Relaxed structures from a DFT study of interstitial O at the 1/2⟨110⟩ edge dislocation in Al (Fm-3m)

They can include metastable forms and reference structures, such as a clean host or a free molecule. Learned potentials proposed many of the starting structures, and made any amorphous part.

The defect in the dipole's cell (Al744O), relaxed in PBEsol with the first 502 atoms held:
745
Lattice="44.2214 0 0 0.0733 27.8419 2.4589 0 0 9.8355" pbc="T T T"
Al 5.705 1.381 0.748
Al 17.616 1.38 0.744
Al 8.663 1.494 0.717
Al 11.652 1.538 0.703
Al 14.649 1.497 0.713
Al 41.128 0.952 0.814
Al 44.054 1.094 0.795
Al 2.763 1.239 0.775
Al 20.571 1.227 0.774
Al 29.549 7.71 0.784
Al 32.38 7.662 0.786
Al 35.214 7.672 0.785
Al 38.047 7.735 0.78
Al 26.724 7.805 0.781
Al 40.875 7.838 0.775
Al 23.913 7.932 0.781
Al 43.688 7.966 0.775
Al 2.254 8.104 0.787
Al 21.132 8.079 0.795
Al 18.395 8.247 0.841
Al 4.997 8.258 0.827
Al 7.69 8.405 0.917
Al 15.707 8.394 0.939
Al 10.361 8.413 1.019
Al 13.035 8.398 1.031
Al 7.086 3.719 1.524
Al 16.238 3.718 1.517
Al 10.112 3.793 1.476
Al 13.195 3.79 1.47
Al 39.597 3.172 1.621
Al 42.499 3.298 1.605
Al 1.188 3.435 1.587
Al 22.164 3.411 1.589
Al 4.118 3.578 1.564
Al 19.221 3.568 1.561
Al 30.992 10.008 1.591
Al 33.796 9.988 1.591
Al 36.602 10.023 1.591
Al 28.193 10.083 1.593
Al 39.405 10.11 1.591
Al 25.406 10.202 1.598
Al 42.198 10.234 1.595
Al 0.751 10.38 1.605
Al 22.637 10.352 1.61
Al 3.505 10.539 1.625
Al 19.889 10.521 1.634
Al 41.995 17.297 1.618
Al 0.529 17.454 1.637
Al 3.306 17.599 1.646
Al 20.097 17.596 1.641
Al 6.101 17.719 1.649
Al 17.312 17.719 1.646
Al 8.904 17.8 1.65
Al 11.71 17.828 1.65
Al 14.514 17.8 1.649
Al 6.241 10.697 1.658
Al 17.155 10.689 1.668
Al 8.977 10.79 1.696
Al 11.7 10.8 1.716
Al 14.421 10.78 1.704
Al 11.655 6.036 2.095
Al 8.524 6.027 2.199
Al 14.783 6.018 2.173
Al 5.454 5.922 2.335
Al 17.883 5.912 2.322
Al 38.097 5.42 2.431
Al 40.967 5.527 2.42
Al 23.745 5.62 2.411
Al 43.842 5.652 2.407
Al 2.512 5.784 2.388
Al 20.845 5.761 2.386
Al 35.186 12.332 2.396
Al 37.968 12.394 2.403
Al 26.855 12.482 2.41
Al 40.745 12.508 2.413
Al 24.095 12.63 2.425
Al 43.51 12.657 2.426
Al 2.047 12.819 2.445
Al 21.346 12.799 2.448
Al 1.468 26.739 2.443
Al 4.394 26.88 2.424
Al 19.069 26.879 2.423
Al 7.321 27.003 2.404
Al 16.133 27.007 2.401
Al 4.802 12.976 2.467
Al 18.598 12.964 2.473
Al 7.563 13.094 2.491
Al 10.326 13.146 2.512
Al 13.083 13.143 2.515
Al 15.841 13.085 2.497
Al 43.249 19.729 2.456
Al 1.818 19.867 2.466
Al 4.633 19.992 2.464
Al 18.784 19.995 2.46
Al 7.463 20.091 2.46
Al 10.297 20.148 2.455
Al 13.13 20.15 2.454
Al 15.961 20.096 2.456
Al 42.76 26.595 2.463
Al 1.297 1.166 3.244
Al 4.233 1.311 3.221
Al 19.095 1.305 3.219
Al 7.181 1.444 3.191
Al 16.135 1.446 3.186
Al 10.153 1.526 3.166
Al 13.155 1.528 3.164
Al 30.964 7.679 3.245
Al 33.797 7.66 3.245
Al 36.631 7.697 3.241
Al 28.135 7.753 3.241
Al 39.463 7.782 3.236
Al 25.316 7.866 3.239
Al 42.284 7.9 3.233
Al 0.865 8.034 3.237
Al 22.517 8.003 3.244
Al 39.321 14.789 3.223
Al 42.077 14.936 3.246
Al 42.591 1.023 3.263
Al 3.632 8.179 3.261
Al 19.757 8.16 3.271
Al 6.349 8.34 3.325
Al 17.047 8.333 3.343
Al 0.611 15.098 3.266
Al 22.78 15.08 3.26
Al 20.027 15.244 3.281
Al 3.373 15.255 3.282
Al 6.145 15.385 3.292
Al 17.263 15.379 3.293
Al 8.927 15.467 3.3
Al 11.709 15.494 3.305
Al 14.488 15.464 3.302
Al 0.233 22.114 3.297
Al 3.112 22.243 3.283
Al 5.983 22.359 3.272
Al 8.851 22.444 3.263
Al 14.583 22.448 3.261
Al 17.453 22.364 3.269
Al 11.717 22.477 3.258
Al 9.027 8.428 3.433
Al 11.697 8.394 3.499
Al 14.37 8.41 3.452
Al 11.652 3.796 3.923
Al 2.65 3.506 4.036
Al 20.697 3.488 4.035
Al 17.735 3.647 4
Al 5.596 3.651 4.005
Al 8.59 3.769 3.958
Al 14.726 3.768 3.95
Al 32.394 9.991 4.05
Al 35.199 9.999 4.049
Al 38.005 10.061 4.05
Al 41.047 3.233 4.072
Al 43.952 3.366 4.055
Al 29.592 10.04 4.051
Al 26.798 10.138 4.054
Al 40.803 10.168 4.051
Al 24.019 10.274 4.062
Al 43.587 10.305 4.057
Al 21.261 10.434 4.079
Al 2.13 10.458 4.072
Al 4.874 10.62 4.099
Al 18.521 10.609 4.109
Al 15.787 10.747 4.146
Al 7.609 10.757 4.136
Al 40.625 17.216 4.063
Al 43.371 17.377 4.088
Al 1.915 17.529 4.102
Al 4.702 17.663 4.107
Al 18.706 17.662 4.103
Al 7.502 17.765 4.108
Al 10.307 17.821 4.109
Al 13.113 17.821 4.108
Al 15.914 17.766 4.107
Al 42.873 24.327 4.119
Al 1.567 24.467 4.101
Al 4.472 24.598 4.084
Al 18.979 24.6 4.082
Al 7.372 24.71 4.068
Al 16.072 24.715 4.065
Al 10.271 24.779 4.057
Al 13.17 24.782 4.056
Al 10.341 10.801 4.169
Al 13.059 10.794 4.173
Al 10.096 6.039 4.586
Al 13.213 6.032 4.57
Al 6.968 5.985 4.738
Al 16.353 5.978 4.715
Al 19.376 5.836 4.822
Al 3.973 5.853 4.828
Al 11.724 27.094 4.846
Al 36.663 5.38 4.894
Al 39.532 5.47 4.885
Al 25.187 5.554 4.878
Al 42.403 5.588 4.873
Al 1.063 5.718 4.858
Al 22.299 5.689 4.859
Al 33.795 12.322 4.853
Al 36.577 12.356 4.858
Al 39.358 12.445 4.867
Al 25.473 12.552 4.875
Al 42.129 12.58 4.878
Al 0.669 12.738 4.894
Al 22.72 12.714 4.894
Al 3.424 12.899 4.914
Al 19.973 12.884 4.919
Al 6.181 13.042 4.938
Al 17.221 13.032 4.944
Al 41.868 19.656 4.902
Al 0.419 19.799 4.922
Al 3.223 19.931 4.925
Al 6.047 20.046 4.921
Al 17.374 20.05 4.917
Al 8.88 20.126 4.916
Al 14.546 20.129 4.914
Al 11.713 20.156 4.913
Al 44.226 26.667 4.911
Al 2.931 26.811 4.892
Al 5.857 26.946 4.872
Al 17.601 26.947 4.871
Al 8.787 27.05 4.854
Al 14.664 27.054 4.852
Al 8.945 13.128 4.961
Al 14.462 13.121 4.967
Al 11.705 13.151 4.976
Al 8.663 1.494 5.635
Al 11.652 1.538 5.621
Al 14.649 1.497 5.631
Al 41.128 0.952 5.732
Al 44.054 1.094 5.713
Al 2.763 1.239 5.692
Al 20.571 1.227 5.692
Al 5.705 1.381 5.666
Al 17.616 1.38 5.662
Al 29.549 7.71 5.702
Al 32.38 7.662 5.704
Al 35.214 7.672 5.702
Al 38.047 7.735 5.698
Al 26.724 7.805 5.698
Al 40.875 7.838 5.693
Al 23.913 7.932 5.698
Al 43.688 7.966 5.693
Al 2.254 8.104 5.704
Al 21.132 8.079 5.712
Al 4.997 8.258 5.745
Al 40.7 14.858 5.694
Al 43.454 15.017 5.716
Al 1.99 15.178 5.734
Al 21.405 15.164 5.73
Al 4.758 15.325 5.746
Al 18.647 15.317 5.747
Al 1.674 22.179 5.749
Al 4.548 22.304 5.736
Al 18.89 22.308 5.734
Al 7.418 22.407 5.726
Al 16.018 22.412 5.723
Al 10.284 22.468 5.719
Al 13.15 22.47 5.718
Al 18.395 8.247 5.759
Al 7.69 8.405 5.835
Al 7.536 15.433 5.756
Al 15.876 15.428 5.757
Al 10.318 15.488 5.762
Al 13.099 15.486 5.763
Al 43.008 22.048 5.767
Al 10.361 8.413 5.937
Al 13.035 8.397 5.948
Al 15.707 8.394 5.856
Al 7.086 3.719 6.442
Al 16.238 3.718 6.435
Al 10.112 3.792 6.393
Al 13.195 3.789 6.388
Al 39.597 3.172 6.539
Al 42.499 3.298 6.522
Al 1.188 3.435 6.505
Al 22.164 3.411 6.507
Al 4.118 3.578 6.481
Al 19.221 3.568 6.479
Al 30.992 10.008 6.509
Al 33.796 9.988 6.508
Al 36.602 10.023 6.508
Al 28.193 10.083 6.511
Al 39.405 10.11 6.509
Al 25.406 10.202 6.516
Al 42.198 10.234 6.512
Al 0.751 10.38 6.522
Al 22.637 10.352 6.528
Al 3.505 10.539 6.543
Al 41.995 17.297 6.536
Al 5.922 24.658 6.534
Al 17.525 24.662 6.532
Al 8.822 24.752 6.52
Al 11.72 24.79 6.514
Al 14.621 24.756 6.518
Al 19.889 10.521 6.552
Al 6.241 10.697 6.576
Al 17.155 10.689 6.586
Al 8.977 10.79 6.614
Al 11.7 10.8 6.634
Al 14.421 10.78 6.622
Al 0.529 17.454 6.555
Al 3.306 17.599 6.564
Al 20.097 17.596 6.559
Al 6.101 17.719 6.567
Al 17.312 17.719 6.564
Al 8.904 17.8 6.567
Al 11.71 17.828 6.567
Al 14.514 17.8 6.566
Al 0.112 24.398 6.568
Al 3.02 24.534 6.551
Al 11.655 6.036 7.013
Al 8.525 6.027 7.116
Al 14.782 6.018 7.09
Al 17.883 5.912 7.24
Al 38.097 5.42 7.349
Al 40.967 5.527 7.338
Al 23.745 5.62 7.328
Al 43.842 5.652 7.325
Al 2.512 5.784 7.306
Al 20.845 5.761 7.304
Al 5.454 5.922 7.253
Al 35.186 12.332 7.314
Al 37.968 12.394 7.321
Al 26.855 12.481 7.327
Al 40.745 12.508 7.331
Al 24.095 12.63 7.343
Al 43.51 12.657 7.344
Al 4.394 26.88 7.342
Al 19.069 26.879 7.341
Al 7.321 27.003 7.321
Al 16.133 27.007 7.319
Al 10.255 27.081 7.307
Al 13.195 27.084 7.307
Al 2.047 12.819 7.362
Al 21.346 12.799 7.365
Al 4.802 12.976 7.385
Al 18.598 12.964 7.391
Al 7.563 13.094 7.408
Al 10.326 13.146 7.43
Al 13.083 13.143 7.433
Al 15.841 13.085 7.415
Al 43.249 19.729 7.374
Al 1.818 19.867 7.383
Al 4.633 19.992 7.382
Al 18.784 19.995 7.377
Al 7.463 20.091 7.377
Al 10.297 20.148 7.373
Al 13.13 20.15 7.372
Al 15.961 20.096 7.374
Al 42.76 26.595 7.38
Al 1.468 26.739 7.361
Al 4.233 1.311 8.139
Al 19.095 1.305 8.136
Al 7.181 1.444 8.108
Al 16.135 1.446 8.104
Al 10.153 1.526 8.083
Al 13.154 1.528 8.081
Al 39.321 14.789 8.141
Al 42.591 1.023 8.18
Al 1.297 1.166 8.161
Al 30.964 7.68 8.162
Al 33.797 7.66 8.162
Al 36.631 7.697 8.159
Al 28.135 7.753 8.158
Al 39.463 7.782 8.153
Al 25.316 7.866 8.156
Al 42.284 7.9 8.15
Al 0.865 8.034 8.155
Al 22.518 8.003 8.161
Al 3.632 8.179 8.178
Al 19.757 8.159 8.188
Al 6.349 8.34 8.242
Al 42.077 14.936 8.164
Al 0.611 15.098 8.184
Al 22.78 15.08 8.178
Al 20.027 15.244 8.198
Al 3.373 15.255 8.199
Al 6.145 15.385 8.21
Al 17.263 15.379 8.211
Al 8.927 15.467 8.218
Al 11.709 15.494 8.223
Al 14.488 15.464 8.22
Al 0.233 22.114 8.215
Al 3.112 22.243 8.201
Al 5.983 22.359 8.19
Al 8.851 22.444 8.18
Al 14.583 22.448 8.178
Al 17.453 22.364 8.187
Al 11.717 22.477 8.176
Al 17.047 8.334 8.26
Al 9.026 8.428 8.35
Al 11.697 8.394 8.416
Al 14.37 8.41 8.369
Al 11.652 3.796 8.841
Al 17.735 3.647 8.917
Al 5.597 3.651 8.922
Al 8.59 3.769 8.875
Al 14.726 3.768 8.867
Al 41.047 3.233 8.989
Al 43.952 3.366 8.972
Al 2.649 3.506 8.953
Al 20.697 3.488 8.953
Al 29.592 10.04 8.968
Al 32.394 9.991 8.967
Al 35.199 9.999 8.967
Al 26.798 10.138 8.971
Al 38.005 10.061 8.967
Al 40.803 10.168 8.969
Al 24.019 10.274 8.979
Al 43.587 10.305 8.975
Al 21.261 10.434 8.996
Al 2.13 10.458 8.99
Al 4.874 10.62 9.017
Al 18.522 10.609 9.026
Al 40.625 17.216 8.98
Al 43.371 17.377 9.005
Al 1.915 17.529 9.019
Al 4.702 17.663 9.024
Al 18.706 17.662 9.021
Al 7.502 17.765 9.025
Al 10.307 17.821 9.026
Al 13.113 17.821 9.025
Al 15.914 17.766 9.024
Al 42.874 24.327 9.037
Al 1.567 24.467 9.018
Al 4.472 24.598 9.001
Al 18.979 24.6 8.999
Al 7.372 24.71 8.985
Al 16.072 24.715 8.983
Al 10.271 24.779 8.975
Al 13.17 24.782 8.974
Al 15.787 10.747 9.063
Al 7.609 10.757 9.053
Al 10.341 10.801 9.086
Al 13.059 10.794 9.09
Al 10.095 6.039 9.503
Al 13.213 6.032 9.488
Al 16.352 5.978 9.631
Al 19.376 5.836 9.739
Al 3.973 5.853 9.745
Al 6.968 5.985 9.654
Al 36.663 5.38 9.811
Al 39.532 5.47 9.802
Al 25.187 5.554 9.795
Al 42.403 5.588 9.79
Al 1.063 5.718 9.775
Al 22.299 5.689 9.777
Al 33.795 12.322 9.77
Al 36.577 12.356 9.776
Al 39.358 12.445 9.784
Al 25.473 12.552 9.792
Al 42.129 12.58 9.795
Al 0.669 12.738 9.811
Al 22.72 12.714 9.812
Al 3.424 12.899 9.832
Al 19.973 12.884 9.837
Al 41.868 19.656 9.819
Al 0.419 19.799 9.839
Al 3.223 19.932 9.842
Al 6.047 20.046 9.838
Al 17.374 20.05 9.834
Al 8.88 20.126 9.833
Al 14.546 20.129 9.831
Al 11.713 20.156 9.83
Al 44.226 26.667 9.828
Al 2.931 26.811 9.81
Al 5.857 26.946 9.79
Al 17.601 26.948 9.788
Al 8.787 27.05 9.771
Al 11.724 27.094 9.764
Al 14.664 27.054 9.77
Al 6.181 13.042 9.855
Al 17.221 13.032 9.861
Al 8.945 13.128 9.878
Al 14.462 13.122 9.884
Al 11.705 13.151 9.893
Al 40.7 14.858 10.611
Al 43.454 15.017 10.633
Al 21.405 15.164 10.648
Al 7.418 22.407 10.643
Al 16.018 22.412 10.64
Al 10.284 22.468 10.636
Al 13.15 22.47 10.635
Al 1.99 15.178 10.651
Al 4.758 15.325 10.664
Al 18.647 15.317 10.664
Al 7.536 15.433 10.673
Al 15.876 15.428 10.674
Al 10.318 15.488 10.68
Al 13.099 15.486 10.681
Al 43.008 22.048 10.684
Al 1.674 22.179 10.666
Al 4.548 22.304 10.654
Al 18.89 22.308 10.651
Al 17.525 24.662 11.449
Al 8.822 24.751 11.437
Al 11.72 24.79 11.431
Al 14.621 24.756 11.435
Al 0.112 24.398 11.485
Al 3.02 24.534 11.468
Al 5.922 24.658 11.452
Al 10.255 27.081 12.225
Al 13.195 27.084 12.224
Al 32.341 0.734 0.85
Al 29.384 0.804 0.839
Al 38.206 0.83 0.834
Al 26.444 0.93 0.822
Al 23.511 1.073 0.798
Al 35.282 0.752 0.852
Al 31.078 16.999 1.534
Al 33.798 17.007 1.524
Al 36.522 17.032 1.547
Al 33.802 3.034 1.642
Al 27.993 3.147 1.627
Al 30.9 3.056 1.635
Al 36.701 3.078 1.637
Al 25.082 3.27 1.612
Al 28.337 17.087 1.566
Al 39.258 17.136 1.587
Al 25.609 17.273 1.601
Al 22.863 17.443 1.627
Al 32.444 19.4 2.204
Al 35.12 19.399 2.221
Al 29.771 19.335 2.32
Al 37.796 19.424 2.336
Al 32.365 5.346 2.44
Al 29.498 5.397 2.435
Al 35.231 5.355 2.438
Al 26.625 5.496 2.425
Al 32.406 12.322 2.393
Al 29.627 12.372 2.398
Al 27.098 19.548 2.391
Al 40.497 19.578 2.421
Al 24.371 19.718 2.441
Al 22.003 26.727 2.445
Al 21.592 19.865 2.458
Al 30.883 26.337 2.547
Al 33.92 26.296 2.544
Al 36.881 26.341 2.521
Al 27.879 26.439 2.507
Al 39.824 26.452 2.489
Al 24.938 26.579 2.473
Al 22.042 1.148 3.247
Al 31.04 14.676 3.192
Al 33.798 14.661 3.182
Al 36.559 14.694 3.199
Al 28.278 14.762 3.213
Al 25.525 14.909 3.235
Al 33.805 0.73 3.311
Al 30.862 0.765 3.3
Al 36.743 0.782 3.305
Al 27.919 0.861 3.291
Al 39.667 0.887 3.283
Al 24.98 0.997 3.271
Al 26.129 21.96 3.337
Al 41.552 21.98 3.323
Al 23.215 22.109 3.301
Al 20.327 22.244 3.282
Al 38.575 21.845 3.399
Al 29.167 21.808 3.457
Al 35.476 21.777 3.539
Al 32.344 21.787 3.599
Al 29.709 17.036 4.018
Al 32.438 17.01 3.984
Al 35.158 17.014 3.988
Al 37.89 17.073 4.026
Al 26.976 17.183 4.043
Al 32.351 3.034 4.099
Al 35.25 3.046 4.101
Al 29.448 3.094 4.091
Al 38.149 3.12 4.089
Al 26.539 3.203 4.079
Al 23.625 3.339 4.06
Al 24.24 17.361 4.075
Al 21.484 17.523 4.094
Al 39.935 24.182 4.146
Al 24.81 24.313 4.134
Al 21.889 24.459 4.101
Al 33.947 24.028 4.237
Al 30.805 24.063 4.227
Al 36.961 24.06 4.198
Al 27.753 24.159 4.17
Al 31.121 19.397 4.696
Al 33.79 19.417 4.651
Al 36.458 19.391 4.734
Al 28.446 19.457 4.81
Al 39.141 19.497 4.842
Al 33.799 5.34 4.899
Al 28.062 5.439 4.889
Al 30.932 5.361 4.896
Al 31.015 12.341 4.856
Al 28.239 12.42 4.864
Al 25.742 19.635 4.882
Al 22.986 19.794 4.911
Al 20.191 19.932 4.919
Al 26.411 26.501 4.949
Al 41.294 26.523 4.933
Al 23.472 26.651 4.918
Al 20.536 26.805 4.893
Al 32.396 26.296 4.988
Al 35.401 26.307 4.996
Al 29.377 26.377 4.972
Al 38.352 26.389 4.964
Al 32.418 14.661 5.642
Al 35.178 14.67 5.646
Al 26.45 0.925 5.738
Al 23.513 1.07 5.717
Al 29.659 14.708 5.661
Al 37.941 14.734 5.669
Al 26.9 14.831 5.682
Al 24.153 14.995 5.707
Al 21.766 22.176 5.748
Al 32.329 0.731 5.767
Al 35.274 0.744 5.767
Al 29.394 0.799 5.755
Al 38.204 0.827 5.753
Al 27.629 21.888 5.835
Al 40.083 21.909 5.807
Al 24.672 22.036 5.778
Al 37.03 21.796 5.934
Al 30.749 21.794 5.975
Al 33.917 21.777 6.042
Al 33.8 17.003 6.438
Al 27.997 3.14 6.543
Al 25.084 3.268 6.529
Al 31.077 17.013 6.452
Al 36.523 17.031 6.464
Al 28.341 17.103 6.488
Al 39.258 17.136 6.503
Al 25.61 17.274 6.52
Al 22.865 17.444 6.545
Al 33.797 3.027 6.56
Al 30.9 3.051 6.554
Al 36.699 3.075 6.554
Al 32.376 24.021 6.641
Al 29.259 24.09 6.602
Al 38.455 24.112 6.624
Al 26.292 24.232 6.609
Al 41.41 24.255 6.591
Al 23.349 24.385 6.573
Al 20.433 24.532 6.551
Al 35.44 24.028 6.687
Al 32.462 19.393 7.107
Al 35.133 19.393 7.145
Al 29.791 19.398 7.198
Al 26.625 5.494 7.343
Al 32.406 12.32 7.312
Al 29.626 12.37 7.318
Al 37.802 19.423 7.253
Al 27.104 19.548 7.316
Al 40.499 19.577 7.338
Al 32.365 5.343 7.358
Al 29.498 5.394 7.353
Al 35.232 5.354 7.356
Al 24.372 19.718 7.361
Al 21.592 19.864 7.376
Al 30.884 26.322 7.42
Al 33.89 26.283 7.447
Al 36.873 26.334 7.441
Al 27.899 26.427 7.413
Al 39.824 26.452 7.406
Al 24.947 26.572 7.392
Al 22.005 26.727 7.364
Al 31.039 14.673 8.105
Al 33.8 14.654 8.098
Al 36.56 14.694 8.116
Al 28.277 14.76 8.128
Al 33.807 0.722 8.229
Al 30.86 0.76 8.221
Al 36.739 0.779 8.219
Al 27.918 0.853 8.206
Al 39.668 0.887 8.201
Al 24.982 0.997 8.187
Al 22.041 1.149 8.164
Al 25.525 14.911 8.152
Al 41.552 21.98 8.241
Al 23.215 22.106 8.218
Al 20.329 22.244 8.201
Al 29.15 21.808 8.328
Al 38.582 21.842 8.313
Al 26.152 21.965 8.266
Al 32.344 21.746 8.462
Al 35.452 21.779 8.473
Al 29.707 17.035 8.923
Al 32.444 16.986 8.897
Al 35.159 17.01 8.907
Al 37.891 17.071 8.943
Al 32.352 3.031 9.018
Al 35.25 3.046 9.015
Al 29.447 3.091 9.009
Al 38.149 3.12 9.006
Al 26.54 3.203 8.993
Al 23.624 3.34 8.977
Al 26.977 17.186 8.964
Al 24.24 17.36 8.992
Al 21.483 17.521 9.012
Al 30.806 24.04 8.983
Al 24.818 24.307 9.042
Al 21.892 24.46 9.021
Al 36.96 24.055 9.106
Al 27.799 24.16 9.084
Al 39.933 24.183 9.066
Al 33.874 24.021 9.152
Al 31.132 19.337 9.59
Al 33.798 19.404 9.576
Al 36.464 19.385 9.654
Al 28.459 19.459 9.733
Al 33.798 5.342 9.815
Al 28.063 5.441 9.806
Al 30.932 5.363 9.813
Al 31.016 12.34 9.772
Al 28.239 12.419 9.78
Al 39.144 19.496 9.763
Al 25.746 19.633 9.797
Al 22.985 19.791 9.829
Al 20.191 19.932 9.836
Al 23.474 26.649 9.835
Al 20.536 26.804 9.811
Al 32.388 26.295 9.903
Al 35.388 26.297 9.903
Al 29.386 26.367 9.881
Al 38.352 26.387 9.882
Al 26.416 26.497 9.858
Al 41.293 26.522 9.85
Al 29.659 14.706 10.575
Al 32.42 14.657 10.558
Al 35.178 14.67 10.564
Al 37.94 14.734 10.588
Al 26.899 14.827 10.597
Al 24.152 14.996 10.625
Al 40.079 21.911 10.729
Al 24.669 22.033 10.687
Al 21.769 22.176 10.667
Al 37.04 21.795 10.842
Al 27.637 21.889 10.764
O 30.807 23.473 10.799
Al 30.753 21.601 10.947
Al 33.904 21.777 10.963
Al 38.45 24.114 11.546
Al 26.266 24.237 11.519
Al 41.41 24.255 11.507
Al 23.349 24.385 11.489
Al 20.431 24.531 11.467
Al 35.465 24.032 11.589
Al 29.2 24.116 11.61
Al 32.432 24.053 11.657
